Relaxed structures: ZnGaAsS

Films of ZnGaAsS with (11-20) faces were cut to different thicknesses. Each has the bulk's composition, and bare surfaces. Indices refer to the conventional cell of the ordered crystal (R3m). The in-plane lattice was held at the bulk's, and all atoms relaxed.

ZnGaAsS (R3m), relaxed in r2SCAN+D3(BJ):
{"group": "R3m", "cell": {"a": 3.902, "c": 19.061}, "sites": [["As", "3a", 0, 0, 0.8731], ["Ga", "3a", 0, 0, 0.4972], ["S", "3a", 0, 0, 0.3745], ["Zn", "3a", 0, 0, 0]]}

The (11-20) surface of ZnGaAsS (R3m), 5.9 Å film, relaxed in HSE06:
12
Lattice="6.8101 0.0018 0 -2.2813 6.4318 0 0 0 16.907" pbc="T T F"
As 3.269 2.454 6.195
S -1.031 5.567 6.471
Ga 3.242 0.159 6.841
Zn 5.443 3.287 6.872
S 0.098 2.317 8.454
Ga 2.386 3.011 8.454
As 2.402 5.487 8.454
Zn -2.115 6.36 8.454
Zn 5.443 3.287 10.035
Ga 3.242 0.159 10.066
S -1.031 5.567 10.436
As 3.269 2.454 10.712

The (11-20) surface of ZnGaAsS (R3m), 5.9 Å film, relaxed in PBEsol:
12
Lattice="6.7486 -0.0001 0 -2.2625 6.3788 0 0 0 16.907" pbc="T T F"
As 3.234 2.448 6.192
S -1.035 5.517 6.481
Ga 3.222 0.163 6.86
Zn 5.373 3.267 6.924
S 0.089 2.279 8.454
Ga 2.37 2.967 8.454
As 2.407 5.434 8.454
Zn -2.069 6.296 8.454
Ga 3.222 0.163 10.047
Zn 5.373 3.267 9.983
S -1.035 5.517 10.426
As 3.234 2.448 10.715

The (11-20) surface of ZnGaAsS (R3m), 5.9 Å film, relaxed in r2SCAN:
12
Lattice="6.775 -0.0002 0 -2.2714 6.404 0 0 0 16.907" pbc="T T F"
As 3.257 2.446 6.2
S -1.033 5.539 6.479
Ga 3.229 0.16 6.845
Zn 5.405 3.274 6.897
S 0.094 2.298 8.454
Ga 2.377 2.998 8.454
As 2.394 5.465 8.454
Zn -2.103 6.326 8.454
Zn 5.405 3.274 10.01
Ga 3.229 0.16 10.062
S -1.033 5.539 10.428
As 3.257 2.446 10.707

The (11-20) surface of ZnGaAsS (R3m), 5.9 Å film, relaxed in r2SCAN+D3(BJ):
12
Lattice="6.7401 -0.0003 0 -2.2598 6.3712 0 0 0 16.907" pbc="T T F"
As 3.234 2.44 6.195
S -1.033 5.512 6.474
Ga 3.215 0.16 6.841
Zn 5.381 3.253 6.896
S 0.093 2.284 8.454
Ga 2.369 2.98 8.454
As 2.382 5.438 8.454
Zn -2.086 6.288 8.454
Zn 5.381 3.253 10.011
Ga 3.215 0.16 10.066
S -1.033 5.512 10.433
As 3.234 2.44 10.712

The (11-20) surface of ZnGaAsS (R3m), 9.8 Å film, relaxed in HSE06:
20
Lattice="6.8101 0.0018 0 -2.2813 6.4318 0 0 0 20.814" pbc="T T F"
As 3.252 2.473 6.145
S -1.081 5.594 6.499
Ga 3.175 0.213 6.885
Zn 5.378 3.32 6.942
Ga 2.301 3.097 8.322
As 2.338 5.536 8.43
Zn -2.183 6.392 8.424
S 0.06 2.351 8.472
As 3.395 2.366 10.407
Zn -1.082 3.164 10.407
S -1.055 5.579 10.407
Ga 1.167 6.362 10.407
S 0.06 2.351 12.342
As 2.338 5.536 12.384
Zn -2.183 6.392 12.39
Ga 2.301 3.097 12.492
Ga 3.175 0.213 13.929
Zn 5.378 3.32 13.872
S -1.081 5.594 14.315
As 3.252 2.473 14.669

The (11-20) surface of ZnGaAsS (R3m), 9.8 Å film, relaxed in PBEsol:
20
Lattice="6.7486 -0.0001 0 -2.2625 6.3788 0 0 0 20.814" pbc="T T F"
As 3.222 2.469 6.152
S -1.089 5.544 6.536
Ga 3.15 0.221 6.918
Zn 5.307 3.299 7.013
Ga 2.28 3.062 8.332
As 2.336 5.488 8.443
S 0.048 2.318 8.497
Zn -2.149 6.335 8.452
As 3.374 2.35 10.407
Zn -1.068 3.137 10.407
S -1.053 5.523 10.407
Ga 1.162 6.305 10.407
S 0.048 2.318 12.317
As 2.336 5.488 12.371
Zn -2.149 6.335 12.362
Ga 2.28 3.062 12.482
Zn 5.307 3.299 13.801
Ga 3.15 0.221 13.896
S -1.089 5.544 14.278
As 3.222 2.469 14.662

The (11-20) surface of ZnGaAsS (R3m), 9.8 Å film, relaxed in r2SCAN:
20
Lattice="6.775 -0.0002 0 -2.2714 6.404 0 0 0 20.814" pbc="T T F"
As 3.24 2.466 6.157
S -1.084 5.566 6.52
Ga 3.161 0.214 6.896
Zn 5.341 3.306 6.976
Ga 2.291 3.084 8.33
As 2.33 5.513 8.435
Zn -2.173 6.361 8.438
S 0.055 2.335 8.484
As 3.382 2.356 10.407
Zn -1.079 3.148 10.407
S -1.055 5.55 10.407
Ga 1.165 6.334 10.407
S 0.055 2.335 12.33
As 2.33 5.513 12.379
Zn -2.173 6.361 12.376
Ga 2.291 3.084 12.484
Zn 5.341 3.306 13.838
Ga 3.161 0.214 13.918
S -1.084 5.566 14.294
As 3.24 2.466 14.657

The (11-20) surface of ZnGaAsS (R3m), 9.8 Å film, relaxed in r2SCAN+D3(BJ):
20
Lattice="6.7401 -0.0003 0 -2.2598 6.3712 0 0 0 20.814" pbc="T T F"
As 3.218 2.46 6.158
S -1.084 5.539 6.522
Ga 3.146 0.215 6.899
Zn 5.315 3.287 6.984
Ga 2.281 3.066 8.334
As 2.319 5.486 8.44
Zn -2.158 6.326 8.446
S 0.054 2.321 8.492
As 3.366 2.345 10.407
Zn -1.072 3.131 10.407
S -1.05 5.52 10.407
Ga 1.161 6.301 10.407
S 0.054 2.321 12.322
As 2.319 5.486 12.374
Zn -2.158 6.326 12.368
Ga 2.281 3.066 12.48
Zn 5.315 3.287 13.83
Ga 3.146 0.215 13.915
S -1.084 5.539 14.292
As 3.218 2.46 14.656

The (11-20) surface of ZnGaAsS (R3m), 13.7 Å film, relaxed in HSE06:
28
Lattice="6.8101 0.0018 0 -2.2813 6.4318 0 0 0 24.721" pbc="T T F"
As 3.239 2.486 6.111
S -1.105 5.607 6.501
Ga 3.153 0.231 6.87
Zn 5.357 3.329 6.942
Ga 2.276 3.119 8.279
As 2.309 5.553 8.419
Zn -2.214 6.41 8.417
S 0.041 2.369 8.479
As 3.389 2.373 10.345
Zn -1.101 3.18 10.435
S -1.081 5.591 10.408
Ga 1.136 6.378 10.4
S 0.046 2.367 12.361
Ga 2.266 3.15 12.361
As 2.294 5.574 12.361
Zn -2.209 6.39 12.361
Zn -1.101 3.18 14.286
S -1.081 5.591 14.313
Ga 1.136 6.378 14.321
As 3.389 2.373 14.376
S 0.041 2.369 16.242
As 2.309 5.553 16.302
Zn -2.214 6.41 16.304
Ga 2.276 3.119 16.442
Zn 5.357 3.329 17.779
Ga 3.153 0.231 17.851
S -1.105 5.607 18.22
As 3.239 2.486 18.61

The (11-20) surface of ZnGaAsS (R3m), 13.7 Å film, relaxed in PBEsol:
28
Lattice="6.7486 -0.0001 0 -2.2625 6.3788 0 0 0 24.721" pbc="T T F"
As 3.21 2.481 6.13
S -1.114 5.557 6.562
Ga 3.128 0.24 6.918
Zn 5.285 3.306 7.031
Ga 2.255 3.084 8.299
As 2.306 5.506 8.447
S 0.029 2.337 8.525
Zn -2.18 6.354 8.47
As 3.368 2.357 10.355
S -1.082 5.536 10.432
Ga 1.127 6.323 10.411
Zn -1.087 3.155 10.453
S 0.03 2.339 12.361
Ga 2.243 3.121 12.361
As 2.287 5.53 12.361
Zn -2.183 6.34 12.361
Zn -1.087 3.155 14.268
S -1.082 5.536 14.289
Ga 1.127 6.323 14.31
As 3.368 2.357 14.366
S 0.029 2.337 16.196
As 2.306 5.506 16.274
Zn -2.18 6.354 16.251
Ga 2.255 3.084 16.422
Zn 5.285 3.306 17.69
Ga 3.128 0.24 17.803
S -1.114 5.557 18.159
As 3.21 2.481 18.591

The (11-20) surface of ZnGaAsS (R3m), 13.7 Å film, relaxed in r2SCAN:
28
Lattice="6.775 -0.0002 0 -2.2714 6.404 0 0 0 24.721" pbc="T T F"
As 3.227 2.479 6.133
S -1.108 5.58 6.534
Ga 3.139 0.232 6.889
Zn 5.32 3.315 6.985
Ga 2.266 3.105 8.295
As 2.301 5.531 8.432
Zn -2.203 6.379 8.444
S 0.036 2.353 8.502
As 3.376 2.364 10.354
Zn -1.098 3.165 10.445
S -1.081 5.563 10.421
Ga 1.133 6.35 10.407
S 0.039 2.353 12.361
Ga 2.255 3.136 12.361
As 2.287 5.549 12.361
Zn -2.2 6.362 12.361
Zn -1.098 3.165 14.276
S -1.081 5.563 14.3
Ga 1.133 6.35 14.314
As 3.376 2.364 14.367
S 0.036 2.353 16.219
As 2.301 5.531 16.289
Zn -2.203 6.379 16.277
Ga 2.266 3.105 16.426
Zn 5.32 3.315 17.736
Ga 3.139 0.232 17.832
S -1.108 5.58 18.187
As 3.227 2.479 18.588

The (11-20) surface of ZnGaAsS (R3m), 13.7 Å film, relaxed in r2SCAN+D3(BJ):
28
Lattice="6.7401 -0.0003 0 -2.2598 6.3712 0 0 0 24.721" pbc="T T F"
As 3.206 2.472 6.142
S -1.109 5.553 6.546
Ga 3.124 0.233 6.901
Zn 5.293 3.295 7.003
Ga 2.257 3.088 8.307
As 2.289 5.503 8.447
S 0.035 2.34 8.521
Zn -2.188 6.345 8.462
As 3.359 2.352 10.361
S -1.076 5.533 10.43
Ga 1.127 6.317 10.415
Zn -1.091 3.149 10.454
S 0.037 2.34 12.361
Ga 2.244 3.119 12.361
As 2.276 5.521 12.361
Zn -2.187 6.33 12.361
Zn -1.091 3.149 14.267
S -1.076 5.533 14.291
Ga 1.127 6.317 14.306
As 3.359 2.352 14.36
S 0.035 2.34 16.201
As 2.289 5.503 16.274
Zn -2.188 6.345 16.259
Ga 2.257 3.088 16.414
Zn 5.293 3.295 17.718
Ga 3.124 0.233 17.82
S -1.109 5.553 18.175
As 3.206 2.472 18.579

The (11-20) surface of ZnGaAsS (R3m), 17.6 Å film, relaxed in HSE06:
36
Lattice="6.8101 0.0018 0 -2.2813 6.4318 0 0 0 28.6281" pbc="T T F"
As 3.229 2.493 6.088
S -1.119 5.615 6.494
Ga 3.141 0.24 6.854
Zn 5.343 3.335 6.932
Ga 2.263 3.128 8.253
As 2.296 5.562 8.403
Zn -2.227 6.418 8.409
S 0.029 2.377 8.471
As 3.38 2.381 10.315
Zn -1.111 3.188 10.432
S -1.095 5.6 10.404
Ga 1.123 6.386 10.385
Ga 2.254 3.164 12.32
As 2.274 5.584 12.349
S 0.037 2.379 12.364
Zn -2.229 6.402 12.352
As 3.396 2.373 14.314
Zn -1.105 3.189 14.314
S -1.096 5.597 14.314
Ga 1.115 6.386 14.314
S 0.037 2.379 16.264
Ga 2.254 3.164 16.308
As 2.274 5.584 16.279
Zn -2.229 6.402 16.276
Zn -1.111 3.188 18.196
S -1.095 5.6 18.224
Ga 1.123 6.386 18.243
As 3.38 2.381 18.313
S 0.029 2.377 20.157
As 2.296 5.562 20.225
Zn -2.227 6.418 20.219
Ga 2.263 3.128 20.375
Zn 5.343 3.335 21.696
Ga 3.141 0.24 21.774
S -1.119 5.615 22.134
As 3.229 2.493 22.54

The (11-20) surface of ZnGaAsS (R3m), 17.6 Å film, relaxed in PBEsol:
36
Lattice="6.7486 -0.0001 0 -2.2625 6.3788 0 0 0 28.6281" pbc="T T F"
As 3.201 2.488 6.123
S -1.129 5.565 6.576
Ga 3.115 0.25 6.919
Zn 5.271 3.311 7.04
Ga 2.241 3.094 8.288
As 2.292 5.514 8.448
S 0.018 2.346 8.536
Zn -2.194 6.362 8.484
As 3.359 2.365 10.338
S -1.096 5.545 10.45
Ga 1.114 6.331 10.412
Zn -1.097 3.163 10.47
Ga 2.231 3.134 12.332
S 0.02 2.352 12.384
As 2.266 5.541 12.364
Zn -2.203 6.351 12.375
As 3.375 2.356 14.314
Zn -1.092 3.164 14.314
S -1.1 5.543 14.314
Ga 1.104 6.331 14.314
S 0.02 2.352 16.244
Ga 2.231 3.134 16.296
As 2.266 5.541 16.264
Zn -2.203 6.351 16.253
Zn -1.097 3.163 18.158
S -1.096 5.545 18.178
Ga 1.114 6.331 18.216
As 3.359 2.365 18.29
S 0.018 2.346 20.092
Zn -2.194 6.362 20.144
As 2.292 5.514 20.18
Ga 2.241 3.094 20.34
Zn 5.271 3.311 21.589
Ga 3.115 0.25 21.709
S -1.129 5.565 22.052
As 3.201 2.488 22.505

The (11-20) surface of ZnGaAsS (R3m), 17.6 Å film, relaxed in r2SCAN:
36
Lattice="6.775 -0.0002 0 -2.2714 6.404 0 0 0 28.6281" pbc="T T F"
As 3.218 2.486 6.119
S -1.122 5.587 6.537
Ga 3.126 0.241 6.882
Zn 5.307 3.321 6.984
Ga 2.253 3.115 8.278
As 2.288 5.539 8.425
Zn -2.217 6.388 8.447
S 0.024 2.362 8.504
As 3.367 2.371 10.332
S -1.095 5.572 10.428
Ga 1.119 6.358 10.401
Zn -1.108 3.173 10.452
Ga 2.244 3.149 12.329
S 0.029 2.365 12.374
As 2.267 5.56 12.357
Zn -2.22 6.373 12.364
As 3.382 2.363 14.314
Zn -1.103 3.174 14.314
S -1.097 5.569 14.314
Ga 1.111 6.358 14.314
S 0.029 2.365 16.254
Ga 2.244 3.149 16.299
As 2.267 5.56 16.271
Zn -2.22 6.373 16.264
Zn -1.108 3.173 18.176
S -1.095 5.572 18.2
Ga 1.119 6.358 18.227
As 3.367 2.371 18.296
S 0.024 2.362 20.124
As 2.288 5.539 20.203
Zn -2.217 6.388 20.181
Ga 2.253 3.115 20.35
Zn 5.307 3.321 21.644
Ga 3.126 0.241 21.746
S -1.122 5.587 22.091
As 3.218 2.486 22.509

The (11-20) surface of ZnGaAsS (R3m), 17.6 Å film, relaxed in r2SCAN+D3(BJ):
36
Lattice="6.7401 -0.0003 0 -2.2598 6.3712 0 0 0 28.6281" pbc="T T F"
As 3.197 2.479 6.137
S -1.123 5.56 6.56
Ga 3.111 0.242 6.904
Zn 5.28 3.301 7.013
Ga 2.244 3.097 8.299
As 2.275 5.512 8.449
S 0.023 2.349 8.533
Zn -2.202 6.353 8.476
As 3.35 2.36 10.348
S -1.091 5.542 10.447
Ga 1.114 6.325 10.418
Zn -1.101 3.157 10.473
Ga 2.232 3.133 12.337
S 0.028 2.352 12.385
As 2.257 5.532 12.366
Zn -2.207 6.341 12.375
As 3.366 2.351 14.314
Zn -1.095 3.158 14.314
S -1.093 5.539 14.314
Ga 1.105 6.325 14.314
S 0.028 2.352 16.243
Ga 2.232 3.133 16.291
As 2.257 5.532 16.262
Zn -2.207 6.341 16.253
Zn -1.101 3.157 18.155
S -1.091 5.542 18.181
Ga 1.114 6.325 18.21
As 3.35 2.36 18.28
S 0.023 2.349 20.095
As 2.275 5.512 20.179
Zn -2.202 6.353 20.152
Ga 2.244 3.097 20.329
Zn 5.28 3.301 21.615
Ga 3.111 0.242 21.724
S -1.123 5.56 22.068
As 3.197 2.479 22.492
